Relaxed structures: NiRe on amorphous Al2O3

The learned potential PET-MAD made the oxide and the electrode by melting and quenching. DFT then relaxed the atoms toward forces of 0.1 eV/Å.

A periodic stack of oxide and electrode (Al58Ni48O87Re47), relaxed in r2SCAN:
240
Lattice="10.5 0 0 0 10.5 0 0 0 26.8427" pbc="T T T"
O 7.528 8.338 0.014
Al 9.979 3.266 0.459
O 1.895 5.823 0.515
O 6.979 5.598 0.565
Al 0.265 6.289 0.676
O 4.134 4.458 1.134
O 4.373 1.59 1.181
O 9.144 1.819 1.204
O 1.262 3.091 1.156
O 6.609 3.14 1.337
O 9.896 4.844 1.352
O 2.524 9.452 1.412
O 6.71 0.124 1.461
Al 4.926 10.279 1.533
Al 9.966 0.242 1.608
Al 7.283 8.895 1.729
Al 7.465 1.666 1.777
Al 2.835 5.403 1.906
O 0.285 7.609 1.902
O 5.502 8.522 1.913
Al 4.937 3.086 1.951
O 0.878 0.894 2.347
Al 7.023 5.75 2.341
O 8.953 9.502 2.386
Al 1.838 8.21 2.468
O 7.808 7.327 2.563
O 3.111 7.032 2.659
Al 1.384 2.749 2.899
Al 2.415 0.206 2.978
Al 9.624 4.593 3.106
Al 9.418 7.782 3.148
O 7.9 4.474 3.222
O 5.513 5.884 3.227
Al 4.774 7.484 3.158
O 4.194 10.402 3.201
O 2.196 4.488 3.309
O 7.571 1.751 3.501
O 5.355 3.244 3.644
O 2.571 1.808 3.787
O 10.388 3.169 3.814
O 9.914 6.114 3.775
O 1.557 9.329 3.845
Al 7.134 3.308 4.348
Al 4.896 4.589 4.739
O 4.916 8.346 4.69
O 9.761 8.211 4.867
Al 4.857 10.13 4.864
O 9.695 0.511 5.019
Al 7.922 0.845 4.995
Al 2.39 4.997 5.119
O 3.88 5.99 5.216
Al 0.278 9.591 5.157
O 6.45 0.08 5.312
Al 10.108 2.259 5.411
Al 2.846 1.995 5.541
Al 10.085 6.506 5.497
O 8.334 2.576 5.633
O 3.496 3.63 5.561
O 6.441 4.447 5.559
O 1.099 5.789 5.85
O 3.517 0.35 5.899
O 1.199 2.23 6.099
Al 4.65 7.304 6.109
O 8.808 5.86 6.461
O 1.017 9.426 6.684
Al 7.195 5.342 6.94
O 6.087 6.76 6.946
O 3.686 8.292 7.1
Al 2.653 9.703 7.222
Ni 8.567 3.03 7.683
Ni 0.634 2.641 7.961
Ni 9.715 5.754 8.282
Ni 6.124 3.55 8.41
Ni 6.939 7.847 8.485
Ni 0.111 8.889 8.475
Ni 7.02 1.084 8.555
Ni 5.297 5.824 8.724
Ni 1.852 4.83 8.821
Ni 3.903 0.34 8.856
Ni 4.248 8.153 8.983
Ni 1.36 0.596 9.234
Re 9.495 1.295 9.263
Ni 3.96 3.834 9.431
Ni 8.291 9.624 9.407
Ni 7.591 5.478 9.53
Re 0.886 6.756 9.819
Re 10.159 3.97 9.905
Re 7.756 3.029 9.977
Re 5.84 9.743 9.983
Re 1.872 2.732 10.124
Re 8.973 7.435 10.135
Re 2.164 9.007 10.069
Re 5.333 1.9 10.289
Re 3.591 6.122 10.453
Ni 6.082 7.199 10.628
Re 10.349 9.543 10.929
Ni 7.532 0.793 10.955
Re 3.352 0.669 11.131
Re 5.698 4.76 11.054
Ni 1.768 4.744 11.621
Re 4.17 8.517 11.606
Re 9.801 1.803 11.685
Ni 3.673 3.206 11.794
Ni 10.155 5.72 11.847
Re 7.502 8.949 12.031
Ni 7.812 6.375 12.124
Re 1.693 7.387 12.106
Re 8.402 3.974 12.158
Ni 5.652 0.165 12.367
Ni 1.521 1.721 12.59
Re 6.236 2.649 12.582
Ni 2.183 9.759 12.675
Re 9.703 7.886 12.814
Re 3.874 5.414 13.032
Re 5.808 7.436 13.192
Re 8.143 0.718 13.299
Ni 10.48 10.415 13.319
Ni 10.463 3.678 13.438
Ni 6.478 5.051 13.61
Re 3.902 1.425 13.653
Re 2.331 3.538 13.942
Ni 3.227 7.429 14.048
Re 1.021 5.925 14.117
Ni 4.293 9.503 14.062
Ni 9.011 5.44 14.248
Ni 1.121 8.518 14.429
Ni 8.069 3.071 14.477
Ni 6.594 9.499 14.491
Ni 6.168 1.432 14.731
Ni 8.953 9.181 14.68
Re 4.825 3.606 14.777
Re 1.894 0.314 14.911
Re 10.388 1.867 15.112
Re 7.514 7.154 15.229
Re 5.046 6.341 15.493
Ni 2.814 5.269 15.727
Re 8.197 0.74 15.917
Re 10.146 7.197 15.896
Re 7.103 4.677 16.039
Re 0.428 4.257 16.148
Re 3.049 8.634 16.129
Re 4.42 0.409 16.236
Re 2.826 2.459 16.18
Ni 5.572 8.534 16.516
Re 0.06 9.764 16.493
Re 8.066 8.891 17.044
Re 6.316 2.159 17.097
Re 8.813 2.903 17.178
Re 4.763 4.401 17.259
Ni 2.19 0.204 17.45
Re 9.023 5.534 17.433
Ni 0.654 1.994 17.502
Ni 6.49 6.589 17.636
Ni 1.17 6.12 17.736
Ni 3.597 6.704 17.654
Ni 1.586 8.37 17.964
Ni 9.281 0.526 18.144
Re 2.421 3.97 18.077
Re 6.395 10.395 18.157
Re 4.023 9.337 18.293
Ni 4.06 1.876 18.358
Ni 9.718 7.853 18.43
Ni 6.866 4.269 18.481
Ni 10.497 4.103 18.745
O 2.882 2.966 19.731
Al 2.676 6.127 19.741
Al 8.647 4.394 20.229
O 6.351 7.301 20.215
O 3.773 9.075 20.235
O 6.767 10.014 20.241
O 6.864 4.592 20.395
O 9.386 8.154 20.437
Al 7.625 8.428 20.481
O 0.139 3.432 20.674
O 8.285 2.661 20.787
Al 5.737 5.824 20.814
Al 5.088 10.203 20.826
O 1.724 7.146 20.87
O 3.967 5.678 20.97
O 0.699 1.061 21.084
Al 1.791 2.765 21.055
Al 10.484 7.121 21.331
Al 9.726 1.898 21.435
O 9.563 5.558 21.46
O 5.445 1.351 21.619
Al 7.151 1.777 21.73
Al 3.145 8.249 21.701
O 8.517 0.627 22.174
O 1.858 4.35 22.226
O 2.689 1.72 22.314
Al 1.528 0.429 22.445
Al 0.094 4.409 22.384
O 7.557 8.395 22.395
O 1.901 9.249 22.403
O 4.619 9.469 22.404
O 6.127 5.777 22.689
Al 4.295 1.992 22.843
Al 3.31 5.23 22.762
O 4.478 3.731 22.94
O 10.092 2.777 22.973
O 3.384 7.081 23.009
O 0.143 7.346 23.202
Al 8.292 9.756 23.25
O 7.023 2.747 23.361
Al 6.645 7.288 23.4
Al 6.016 4.238 23.582
Al 1.065 8.746 23.886
O 0.732 0.058 23.997
Al 5.211 9.844 24.001
O 9.967 4.919 24.086
O 6.887 10.396 24.147
O 4.513 0.989 24.314
Al 9.509 6.574 24.433
O 5.425 8.108 24.457
O 9.285 8.978 24.478
Al 9.592 3.219 24.609
Al 7.296 1.513 24.685
O 3.272 5.402 24.653
O 7.685 6.687 24.726
Al 3.743 7.165 24.788
O 9.003 1.429 24.923
O 2.39 8.498 25.211
O 5.851 4.483 25.328
Al 0.092 0.764 25.474
O 0.423 2.682 25.749
O 3.552 2.982 25.922
O 6.356 2.051 26.009
Al 4.655 1.509 26.117
O 8.649 3.725 26.1
Al 4.142 4.805 26.081
O 10.006 7.083 26.119
O 1.855 0.731 26.245
Al 6.519 6.905 26.241
Al 9.119 8.669 26.177
O 4.715 6.623 26.277
Al 2.024 2.464 26.55
Al 2.726 9.722 26.513
O 4.45 10.168 26.515
Al 6.967 3.898 26.605
O 10.044 10.071 26.776

A periodic stack of oxide and electrode (Al58Ni48O87Re47), relaxed in r2SCAN:
240
Lattice="10.5 0 0 0 10.5 0 0 0 27.6471" pbc="T T T"
Al 9.043 8.995 0.053
O 2.762 8.034 0.233
O 6.105 3.514 0.329
Al 0.42 0.891 0.475
O 3.958 1.303 0.49
Al 5.693 1.79 0.484
O 8.92 4.88 0.454
Al 3.495 9.845 0.498
O 3.463 4.248 0.6
O 6.093 6.047 0.576
Al 2.819 6.06 0.631
O 1.663 10.146 0.774
Al 2.835 2.638 0.935
O 1.046 6.288 0.949
Al 1.084 8.26 0.982
Al 7.218 4.751 1.098
Al 5.436 7.475 1.5
O 4.952 9.321 1.528
Al 10.055 5.603 1.619
O 9.81 8.574 1.63
O 10.127 1.498 1.936
O 3.966 6.598 1.968
O 6.044 1.439 2.188
O 8.798 6.451 2.531
O 7.963 10.024 2.649
O 2.253 2.631 2.656
Al 6.165 10.152 2.676
O 7.183 4.306 2.807
O 0.148 4.416 2.765
O 6.573 7.84 2.755
O 1.82 8.082 2.787
Al 8.473 8.258 2.922
Al 0.47 2.693 2.958
Al 9.097 0.746 3.417
Al 6.401 2.776 3.397
Al 3.065 6.862 3.445
O 2.5 5.257 3.869
Al 7.888 5.71 3.927
O 7.749 1.861 4.122
O 4.81 3.178 4.209
Al 2.927 3.462 4.203
Al 0.957 8.703 4.174
O 10.305 1.808 4.312
O 10.001 9.718 4.298
O 5.785 9.758 4.337
Al 0.622 5.216 4.422
O 8.114 7.663 4.625
Al 6.038 7.867 4.574
O 4.109 7.594 4.703
O 6.258 6.022 4.759
O 9.302 5.115 4.85
O 0.771 7.031 4.932
O 1.274 3.674 5.135
O 2.103 9.542 5.22
O 3.117 1.991 5.649
Al 0.351 2.373 5.891
Al 7.739 2.036 5.962
Al 4.73 2.683 6.011
O 7.231 3.782 5.976
Al 3.309 8.476 5.998
Al 9.788 10.084 6.13
Al 5.919 10.183 6.082
O 5.977 1.469 6.237
O 8.229 0.319 6.257
Al 6.187 5.141 6.304
Al 2.586 0.442 6.401
Al 8.015 7.694 6.436
O 6.428 8.467 6.368
O 0.666 0.729 6.526
Al 8.876 4.717 6.546
O 9.35 2.914 6.621
O 4.167 9.917 6.583
Al 0.516 7.158 6.734
O 4.698 4.297 6.775
O 9.673 8.395 6.77
O 7.647 6.04 7.015
O 10.363 5.612 7.163
O 2.172 7.709 7.153
Ni 1.243 0.436 8.484
Ni 9.328 2.852 8.586
Ni 3.785 4.205 8.573
Ni 3.696 0.231 8.972
Ni 0.342 5.079 8.972
Re 2.215 8.618 9.031
Ni 7.697 1.093 9.23
Ni 5.399 2.178 9.223
Ni 1.119 2.786 9.261
Ni 3.679 6.508 9.846
Ni 8.654 7.794 9.796
Ni 7.296 3.448 9.905
Ni 7.072 5.888 10.019
Ni 10.465 9.233 9.993
Re 10.027 1.14 10.178
Re 3.263 2.288 10.276
Ni 6.381 8.24 10.306
Re 5.802 0.145 10.521
Re 2.116 4.654 10.561
Re 4.837 4.561 10.733
Re 3.969 8.774 10.722
Re 1.903 0.154 10.838
Re 9.718 3.764 10.761
Ni 9.816 6.121 10.914
Re 1.491 7.303 10.939
Re 8.143 9.768 11.306
Re 8.012 1.795 11.626
Re 5.571 2.514 11.813
Ni 5.367 6.667 11.808
Ni 1.074 2.474 11.853
Ni 7.774 7.246 11.974
Re 7.451 4.719 12.096
Re 4.02 0.558 12.298
Re 10.046 8.232 12.348
Ni 10.343 0.452 12.478
Ni 3.101 6.053 12.454
Ni 3.187 3.34 12.599
Ni 0.929 4.887 12.723
Re 2.564 8.685 12.921
Ni 5.468 8.806 12.862
Ni 6.421 0.414 13.107
Re 9.489 3.266 13.289
Ni 9.364 5.993 13.329
Re 5.278 4.635 13.552
Re 2.001 0.767 13.803
Ni 6.923 2.642 13.829
Re 7.927 9.014 13.808
Ni 8.578 0.911 13.985
Re 6.671 6.784 14.152
Re 1.202 6.846 14.379
Re 4.114 7.35 14.447
Re 0.229 9.385 14.44
Re 1.368 3.207 14.534
Ni 4.411 10.169 14.543
Re 4.314 2.268 14.645
Ni 7.769 4.66 14.572
Ni 3.071 4.869 14.621
Ni 0.061 1.208 15.315
Ni 9.22 7.395 15.396
Re 9.975 4.961 15.547
Ni 2.486 9.206 15.472
Re 6.449 0.776 15.671
Re 8.722 2.634 15.758
Re 6.13 8.665 15.899
Re 6.104 3.493 16.023
Re 8.771 10.02 16.143
Re 4.858 5.736 16.284
Re 2.294 1.18 16.427
Re 2.057 5.842 16.67
Re 7.432 6.064 16.667
Re 3.404 3.481 16.931
Re 0.481 8.455 16.855
Ni 4.341 10.277 16.895
Re 0.613 3.252 17.011
Re 3.602 7.806 17.105
Re 0.039 0.551 17.717
Ni 8.592 4.14 17.803
Re 10.117 6.254 17.781
Re 8.331 8.198 17.795
Re 7.923 1.642 17.901
Re 5.49 2.088 17.967
Ni 5.833 7.347 18.11
Ni 2.214 9.715 18.089
Re 6.573 9.963 18.097
Ni 5.901 4.605 18.224
Ni 3.537 1.099 18.689
Ni 1.767 7.336 18.715
Ni 1.787 2.466 18.946
Ni 1.426 4.88 18.888
Ni 4.432 9.234 19.035
Ni 9.756 2.374 19.233
Ni 7.754 5.991 19.171
Ni 0.06 8.936 19.223
Ni 8.711 10.386 19.504
Ni 7.114 3.14 19.629
O 0.726 2.446 20.509
Al 0.337 6.59 20.643
Al 5.127 7.422 20.674
O 3.757 8.559 20.716
Al 2.118 9.138 20.687
O 6.735 6.368 20.756
O 1.367 5.145 21.057
O 4.324 5.834 21.123
O 9.856 9.778 21.121
Al 0.213 0.847 21.205
O 6.329 3.435 21.339
O 9.352 7.027 21.573
O 1.796 0.136 21.715
Al 5.83 5.054 21.838
O 1.269 7.897 21.885
Al 0.689 3.507 21.95
Al 2.982 5.062 22.02
Al 7.593 7.19 22.185
O 5.9 8.146 22.224
O 7.416 0.926 22.48
O 2.381 3.413 22.493
Al 10.031 8.509 22.461
O 10.212 1.794 22.647
Al 6.2 2.247 22.631
O 10.048 4.342 22.931
O 6.968 5.766 23.129
O 4.624 4.418 23.168
O 8.356 8.6 23.163
O 4.73 1.656 23.268
Al 8.674 1.901 23.434
O 3.243 9.189 23.431
Al 2.003 0.044 23.495
O 2.72 6.033 23.498
Al 2.106 7.668 23.514
Al 4.931 8.604 23.623
Al 7.516 10.052 23.595
Al 3.531 2.804 23.688
O 7.373 3.061 23.851
O 0.538 9.47 23.901
O 0.063 7 24.132
Al 10.174 5.303 24.302
O 2.13 1.549 24.504
Al 7.107 4.703 24.512
O 6.115 9.602 24.561
O 8.488 0.594 24.718
Al 4.124 5.421 24.656
O 4.621 7.272 24.749
O 3.214 3.765 25.218
O 8.639 5.185 25.276
O 2.09 7.945 25.312
Al 0.404 8.289 25.282
O 5.688 4.835 25.574
Al 1.732 2.915 25.686
O 0.457 4.216 25.656
Al 3.577 7.801 26.176
Al 6.129 9.656 26.345
Al 8.296 1.083 26.392
Al 9.38 4.196 26.529
O 8.793 2.649 26.621
O 4.416 9.354 26.625
O 3.73 6.071 26.707
O 6.58 0.822 26.927
O 10.416 8.235 26.919
Al 5.018 4.84 27.236
O 7.407 8.79 27.172
O 9.505 0.179 27.321
O 1.452 2.262 27.424

A periodic stack of oxide and electrode (Al58Ni48O87Re47), relaxed in r2SCAN:
240
Lattice="10.5 0 0 0 10.5 0 0 0 27.4439" pbc="T T T"
O 4.364 5.297 0.111
Al 6.136 8.551 0.235
O 6.209 10.254 0.222
O 7.255 4.133 0.301
O 0.805 1.584 0.543
Al 5.567 4.059 0.5
Al 1.09 3.343 0.618
O 7.84 8.045 0.628
Al 5.974 1.263 0.921
Al 2.791 5.306 0.946
O 4.789 7.959 1.133
O 0.624 9.558 1.067
Al 8.35 3.439 1.421
O 10.121 3.911 1.465
O 7.636 1.749 1.694
O 2.621 3.643 1.651
Al 0.636 7.855 1.734
O 1.982 6.576 1.845
Al 0.981 0.506 2.016
O 4.791 1.399 2.251
O 5.344 4.029 2.335
O 9.624 6.924 2.341
Al 8.038 7.713 2.385
Al 3.905 2.927 2.717
Al 9.901 5.205 2.802
O 6.576 6.737 2.752
Al 4.937 7.507 2.775
O 2.416 0.553 2.921
Al 8.306 0.638 2.947
O 8.237 4.495 2.878
O 10.083 0.88 3.035
O 7.925 9.366 3.135
Al 4.035 0.09 3.236
Al 6.574 5.02 3.24
O 3.977 6.294 3.637
O 1.195 8.171 3.61
Al 2.116 6.577 3.681
O 4.671 8.976 3.682
O 0.73 5.366 3.943
O 3.418 3.008 4.425
O 8.187 1.295 4.598
O 4.772 0.581 4.735
Al 9.987 1.002 4.878
O 8.224 7.28 4.922
O 6.644 4.933 4.952
Al 8.147 8.987 4.967
O 9.717 9.738 5.153
Al 0.729 8.783 5.256
O 0.405 2.348 5.455
O 2.37 6.453 5.453
Al 5.123 9.351 5.511
Al 4.425 1.988 5.621
Al 4.096 6.269 5.582
Al 2.027 3.003 5.707
Al 8.033 5.807 5.819
O 6.878 9.881 5.819
Al 0.721 5.752 5.859
O 9.559 4.945 5.96
O 5.162 7.589 5.984
O 1.514 10.133 6.032
O 6.016 2.465 6.202
Al 7.386 1.256 6.264
O 0.348 7.471 6.406
Al 6.047 4.218 6.514
O 4.4 4.766 6.467
O 3.021 1.896 6.645
O 1.312 4.27 6.701
Al 10.071 3.443 6.938
O 4.199 9.934 6.865
O 8.77 2.16 6.977
Al 2.684 0.207 7.244
O 7.3 5.13 7.28
Ni 0.348 10.348 7.837
Ni 7.181 9.723 7.864
Ni 5.593 7.496 8.02
Re 0.909 7.945 8.355
Ni 4.229 4.996 8.491
Ni 4.741 9.727 8.688
Ni 8.357 5.036 8.844
Ni 3.245 7.354 8.828
Re 8.784 1.165 8.912
Ni 6.115 1.385 9.095
Ni 1.611 5.382 9.082
Re 7.823 7.631 9.108
Ni 3.454 1.466 9.35
Re 0.955 1.335 9.716
Ni 10.148 3.656 9.838
Re 10.085 6.537 9.756
Re 2.362 9.653 9.76
Re 6.174 5.779 9.927
Re 9.882 9.362 9.892
Ni 2.36 3.373 10.21
Re 7.387 3.173 10.281
Re 7.23 9.939 10.258
Re 4.882 3.101 10.637
Re 4.928 8.104 10.57
Re 3.564 5.607 10.655
Re 4.805 0.258 10.913
Re 1.942 7.519 11.105
Re 9.078 1.369 11.354
Re 8.479 5.381 11.425
Ni 7.264 7.581 11.413
Ni 0.789 2.521 11.843
Re 0.855 4.995 11.757
Re 0.806 10.305 11.778
Ni 6.708 1.114 12.103
Re 10.033 7.548 12.134
Ni 3.135 1.579 12.238
Ni 3.262 9.414 12.195
Re 5.912 5.21 12.322
Re 8.626 9.631 12.534
Re 3.088 4.116 12.626
Re 7.707 3.248 12.79
Ni 3.931 6.903 12.793
Re 5.858 9.043 12.868
Ni 5.227 2.784 13.078
Ni 7.933 6.941 13.468
Ni 1.486 8.422 13.528
Ni 10.282 1.237 13.638
Re 9.646 5.197 13.78
Ni 2.079 0.241 14.033
Re 4.978 0.554 14.027
Ni 1.005 3.459 14.104
Re 1.669 6.057 14.07
Re 7.65 0.86 14.418
Ni 7.194 5.07 14.523
Ni 5.749 7.024 14.517
Re 3.715 8.769 14.527
Re 4.546 4.7 14.631
Ni 3.193 2.432 14.676
Ni 9.096 2.956 14.74
Ni 9.945 7.67 14.657
Ni 7.664 8.842 14.698
Ni 6.557 2.989 15.223
Re 9.901 9.994 15.215
Re 1.134 1.15 16.116
Re 2.468 4.617 16.109
Re 3.601 0.343 16.24
Re 0.063 5.908 16.187
Re 3.807 6.833 16.219
Re 1.684 8.887 16.158
Re 7.814 7.034 16.342
Re 5.658 8.88 16.263
Ni 8.461 4.499 16.455
Re 6.21 0.977 16.645
Ni 4.623 3.006 16.647
Re 0.242 3.442 16.572
Re 6.001 5.184 16.721
Re 8.687 1.69 16.877
Re 8.066 9.686 17.013
Ni 10.023 8.065 17.183
Ni 2.578 2.565 17.639
Ni 1.789 6.796 17.584
Ni 6.838 3.145 17.818
Ni 10.337 10.35 17.751
Re 3.574 8.745 17.908
Ni 3.862 4.986 18.041
Re 5.639 7.175 18.141
Ni 2.094 0.23 18.251
Ni 4.453 1.016 18.363
Ni 0.443 2.006 18.502
Ni 1.225 4.587 18.495
Ni 9.229 3.638 18.611
Ni 7.578 5.475 18.553
Ni 6.12 9.694 18.568
Ni 9.76 6.129 18.66
Ni 8.024 7.878 18.708
O 3.905 7.851 19.976
O 5.526 10.464 20.292
Al 7.478 3.973 20.353
O 2.154 5.039 20.371
O 8.975 3.103 20.509
Al 2.691 6.678 20.639
O 1.16 7.55 20.86
Al 4.361 9.307 20.906
O 0.946 2.306 20.977
O 6.219 2.788 20.991
O 2.74 10.145 20.995
Al 8.949 6.564 21.064
Al 6.519 1.048 21.229
Al 1.212 9.233 21.216
O 10.483 10.468 21.207
O 3.338 2.583 21.319
Al 9.742 1.823 21.408
Al 1.904 3.727 21.429
O 8.498 8.229 21.375
O 8.197 0.757 21.491
Al 2.241 1.22 21.578
O 7.705 5.339 21.574
Al 4.777 3.371 21.843
O 4.972 5.072 21.894
Al 8.994 9.751 21.935
O 2.872 6.763 22.5
O 4.824 8.822 22.529
O 10.001 6.312 22.627
O 5.854 0.841 22.84
Al 6.461 5.223 22.789
Al 1.124 7.114 22.865
O 1.149 8.872 22.985
O 9.918 2.434 23.147
O 1.781 0.968 23.277
O 1.869 3.848 23.263
Al 4.29 7.276 23.453
O 4.618 3.149 23.641
O 7.034 3.705 23.64
O 6.113 6.722 23.671
O 9.397 10.019 23.678
Al 5.25 9.973 23.945
Al 6.035 2.11 24.125
Al 1.05 2.384 24.147
Al 0.677 10.203 24.077
Al 8.629 3.09 24.182
Al 3.306 4.08 24.359
Al 9.698 5.984 24.362
O 6.888 9.395 24.626
O 0.86 6.541 24.69
O 3.902 5.74 24.802
O 4.08 8.669 24.795
O 7.715 1.661 24.875
Al 6.957 7.649 24.867
O 9.438 4.403 24.961
Al 8.306 10.491 24.987
O 4.979 0.922 25.06
O 0.314 1.222 25.319
O 8.628 7.219 25.289
O 2.69 2.819 25.51
O 1.198 9.392 25.61
Al 2.879 9.116 26.045
Al 3.818 1.57 26.198
Al 4.35 6.59 26.308
O 5.927 7.403 26.29
Al 1.26 6.52 26.379
O 9.212 9.883 26.439
O 2.792 7.394 26.686
Al 0.472 0.138 26.772
Al 9.125 8.13 26.82
O 3.067 0.147 26.858
O 1.547 4.902 27.16
O 5.051 2.459 27.323
O 0.07 7.319 27.391

A periodic stack of oxide and electrode (Al58Ni48O87Re47), relaxed in r2SCAN:
240
Lattice="10.5 0 0 0 10.5 0 0 0 27.4785" pbc="T T T"
Al 1.196 8.33 0.027
O 1.519 1.403 0.05
Al 3.404 1.404 0.34
O 7.047 1.8 0.421
O 4.359 2.912 0.525
Al 8.943 5.485 0.488
O 5.343 7.705 0.516
O 4.723 0.11 0.566
Al 1.723 5.593 0.623
Al 4.1 8.977 0.74
Al 6.473 0.181 0.789
O 8.381 3.824 0.824
Al 9.356 9.813 0.75
O 7.886 6.663 1.017
O 9.608 1.007 1.079
Al 6.082 3.276 1.083
O 0.054 5.25 1.134
O 1.999 7.215 1.279
O 0.769 9.514 1.439
Al 0.909 0.87 1.694
Al 8.596 2.308 1.711
Al 6.332 6.661 1.681
O 5.524 5.001 1.798
O 2.648 1.389 2.162
O 2.208 4.68 2.201
O 8.939 9.109 2.239
O 3.657 9.033 2.468
O 6.347 10.02 2.513
O 7.063 2.492 2.71
O 10.236 2.741 2.708
Al 0.454 4.403 2.709
Al 3.936 4.877 2.679
Al 2.619 7.646 2.855
O 6.576 7.509 3.246
O 3.952 6.551 3.306
Al 10.443 9.125 3.27
Al 7.671 9.05 3.444
O 0.406 0.354 3.523
Al 3.306 2.087 3.637
Al 4.848 9.782 3.559
O 4.239 3.609 3.848
O 1.269 8.006 3.906
O 4.697 0.985 3.996
Al 6.468 1.546 4.077
O 10.242 4.913 4.162
Al 0.23 1.924 4.282
Al 5.305 7.072 4.416
O 9.126 8.531 4.435
O 1.843 2.657 4.542
O 7.57 0.175 4.591
O 4.97 8.708 4.968
O 5.715 5.633 5.289
O 2.259 5.744 5.341
O 6.383 2.715 5.363
Al 5.07 3.944 5.558
Al 1.394 7.205 5.559
O 9.7 1.854 5.717
Al 2.113 4.069 5.76
Al 9.855 5.007 5.838
Al 8.634 0.457 6.004
Al 9.133 8.029 6.085
O 10.285 6.714 6.194
O 7.557 7.41 6.438
O 3.604 3.574 6.472
O 8.24 4.592 6.468
O 0.558 3.903 6.627
O 1.792 8.557 6.618
O 9.646 9.648 6.675
Al 6.8 5.787 6.81
Al 7.261 3.021 6.92
Ni 5.496 8.514 7.084
O 7.6 1.236 7.199
O 5.907 4.163 7.271
O 1.159 1.018 7.359
Al 0.039 2.4 7.517
Al 0.797 9.757 7.519
Ni 3.216 8.013 7.969
Ni 4.183 4.082 8.343
Ni 6.62 0.006 8.432
Ni 7.664 8.007 8.371
Ni 4.274 10.007 8.607
Ni 1.464 6.587 8.68
Re 5.335 6.726 8.903
Ni 2.093 1.668 9.024
Ni 8.215 1.724 9.071
Ni 1.667 4.103 9.061
Ni 8.073 4.317 9.084
Ni 5.649 2.428 9.463
Ni 10.414 8.318 9.595
Ni 1.89 9.854 9.701
Ni 10.289 0.425 9.827
Re 10.131 5.621 9.867
Re 3.268 5.749 10.018
Re 5.991 8.829 10.058
Re 10.012 3.024 10.165
Re 7.614 6.491 10.243
Ni 5.721 4.678 10.312
Re 3.462 8.289 10.438
Re 8.489 9.38 10.546
Re 3.877 0.644 10.629
Re 3.631 3.218 10.848
Re 6.509 0.751 10.888
Re 7.552 3.121 11.072
Ni 1.383 7.033 11.112
Re 1.498 1.509 11.476
Re 1.299 4.444 11.482
Ni 5.177 6.745 11.507
Ni 9.52 7.281 11.695
Re 0.771 9.366 11.872
Re 9.115 1.115 11.959
Ni 9.397 4.908 12.229
Ni 7.155 8.029 12.253
Re 5.017 9.366 12.434
Ni 7.147 5.504 12.476
Ni 4.724 1.724 12.625
Re 3.207 5.517 12.684
Re 5.277 4.046 12.817
Ni 2.778 8.038 12.774
Ni 2.851 10.43 12.985
Re 0.16 2.958 13.114
Re 9.116 9.312 13.135
Re 6.881 0.637 13.356
Re 0.583 6.488 13.512
Re 8.055 3.148 13.56
Ni 0.649 0.583 13.759
Re 5.374 6.831 13.932
Re 2.706 2.316 13.993
Ni 8.431 7.018 14.007
Ni 4.679 0.571 14.624
Ni 1.108 8.841 14.554
Ni 8.936 0.774 14.69
Ni 5.915 2.589 14.744
Ni 3.845 8.844 14.737
Re 6.676 8.905 14.747
Ni 1.551 4.418 14.772
Re 9.5 4.981 14.982
Re 2.756 6.686 14.978
Re 4.107 4.374 15.127
Re 6.838 5.057 15.121
Ni 9.175 8.945 15.53
Re 2.407 0.331 15.614
Re 10.489 2.461 15.629
Ni 6.79 0.667 16.013
Re 8.018 2.78 16.2
Re 0.235 7.037 16.209
Ni 8.102 6.862 16.366
Re 5.303 7.152 16.461
Ni 4.869 9.826 16.558
Re 2.449 2.91 16.756
Re 4.758 1.958 16.892
Re 9.059 0.313 17.109
Ni 0.749 9.464 17.093
Re 0.213 4.545 17.197
Re 2.545 5.452 17.171
Re 2.939 8.26 17.194
Re 5.474 4.509 17.288
Re 7.037 9.03 17.401
Re 0.807 1.345 17.717
Ni 8.062 4.697 17.687
Ni 9.322 8.361 17.88
Re 3.107 0.222 18.008
Ni 6.764 2.556 18.271
Ni 9.285 2.637 18.275
Ni 6.784 6.671 18.395
Ni 5.755 0.406 18.468
Re 1.125 7.214 18.461
Ni 4.257 6.283 18.606
Ni 4.934 8.598 18.621
Ni 3.751 3.642 18.767
Ni 8.014 0.406 19.15
O 8.246 5.677 19.487
Al 9.335 4.316 20.05
Al 9.284 6.998 20.067
O 0.31 8.024 20.212
O 10.376 2.812 20.587
O 3.045 3.701 20.566
O 10.401 5.569 20.806
O 8.308 0.528 21.104
Al 1.642 2.708 21.113
Al 4.302 4.856 21.206
O 5.891 5.834 21.187
O 8.131 7.807 21.188
O 1.845 1.005 21.275
O 8.102 3.642 21.339
Al 9.009 2.086 21.479
O 3.075 6.031 21.841
Al 0.843 8.529 21.767
Al 8.374 9.45 21.849
Al 1.308 5.503 21.911
Al 6.848 4.618 22.081
Al 6.619 7.245 22.14
O 2.47 9.056 22.073
O 5.319 3.762 22.429
Al 2.863 0.366 22.503
O 1.356 3.822 22.556
O 10.048 9.431 22.555
O 1 7.038 22.822
Al 3.238 7.575 22.824
O 5.015 7.772 22.802
O 7.058 9.113 22.968
O 9.315 2.038 23.221
O 3.292 2.054 23.171
O 7.407 5.922 23.246
O 4.059 10.196 23.637
Al 4.942 2.532 23.721
Al 5.503 9.225 23.733
Al 2.455 3.536 24.049
O 6.422 1.648 24.076
O 9.922 5.091 24.164
Al 10.059 3.308 24.3
Al 10.242 9.426 24.312
Al 8.093 1.367 24.42
O 2.121 5.305 24.471
Al 0.637 6.408 24.556
O 2.926 7.842 24.588
Al 8.46 6.219 24.705
O 9.725 7.667 24.657
O 1.228 10.22 24.831
O 8.745 10.237 24.896
O 1.107 2.682 24.951
O 4.076 3.512 24.968
Al 3.379 9.585 25.321
O 8.763 2.658 25.474
O 5.187 8.98 25.485
O 7.373 7.473 25.593
Al 2.971 6.332 25.664
Al 1.613 1.194 25.786
O 4.749 6.088 25.796
O 3.329 0.835 25.975
Al 8.399 8.832 26.039
O 8.6 5.242 26.24
Al 5.724 7.455 26.219
O 1.224 6.779 26.378
Al 4.497 4.261 26.525
Al 7.863 3.624 26.587
O 6.218 4.036 26.835
O 10.013 8.842 26.891
O 2.969 5.048 27.046
O 2.828 8.93 26.993
O 7.675 9.702 27.413
